Relaxed surfaces of In2TeS5 (P1)

Miller indices refer to the conventional cell with roughly a = 6.7 Å, b = 6.9 Å, c = 6.8 Å, alpha = 113.3°, beta = 97.0°, gamma = 120.0°. A slab's termination, or an adsorbate's site, needn't be the most stable one. Unless it was free, the lattice is the bulk crystal's, which may come from another functional.

A (001) slab (6 In, 15 S and 3 Te atoms), relaxed in r2SCAN with the first 8 atoms held:
24
Lattice="6.7397 0 0 3.4157 5.9575 0 0 0 29.5059" pbc="T T F"
S 6.172 4.545 12.944
Te 8.057 5.913 13.526
S 3.78 2.139 13.551
In 5.933 3.563 15.284
S 7.008 1.414 15.523
In 2.626 1.765 15.899
S 7.368 5.568 16.042
S 3.824 3.852 16.562
S 7.209 0.889 7.119
S 8.064 4.3 7.758
Te 2.16 2.148 8.222
In 9.884 5.737 9.219
S 4.379 3.747 9.849
In 6.709 4.15 10.295
S 1.229 1.91 10.431
S 4.516 0.302 10.635
S 1.891 2.037 18.704
S 9.145 5.696 19.053
Te 3.453 3.639 19.625
In 0.836 1.434 20.962
In 7.773 5.73 21.209
S 5.422 5.341 21.598
S 2.262 3.516 21.796
S 5.398 1.84 21.955

A (-112) slab (10 In, 25 S and 5 Te atoms), relaxed in r2SCAN with the first 13 atoms held:
40
Lattice="6.8221 0 0 3.0646 14.0555 0 0 0 24.8278" pbc="T T F"
S 4.423 0.018 10.404
S 1.281 1.044 12.006
S 3.091 8.443 12.036
Te 7.586 8.737 12.142
In 6.865 3.197 12.249
S 4.337 3.039 12.335
In 3.285 5.384 12.559
S 7.31 11.084 12.561
S 7.707 5.384 12.822
S 4.565 6.41 14.423
S 6.375 13.809 14.454
Te 0.983 0.047 14.56
In 3.326 8.563 14.667
S 4.195 4.353 7.117
S 7.624 6.564 7.154
S 6.371 11.454 7.201
S 4.194 8.66 7.37
S 0.938 0.126 7.709
Te 4.082 11.797 7.726
In 3.142 6.499 7.765
In 6.552 8.604 7.818
Te 4.305 3.528 9.407
S 6.66 3.072 9.5
S 7.928 9.642 9.617
In 6.798 11.835 9.924
In 6.788 0.365 9.996
S 4.243 11.622 10.11
S 4.128 5.826 10.166
S 7.646 8.4 14.76
S 0.674 2.423 14.851
In 6.648 10.758 15.118
S 4.21 10.715 15.241
Te 4.298 5.375 16.78
In 6.587 13.818 17.025
In 6.466 2.254 17.12
S 7.728 11.7 17.074
S 4.007 14.043 17.189
S 6.52 4.797 17.466
S 3.939 7.426 17.634
S 4.268 1.844 17.991
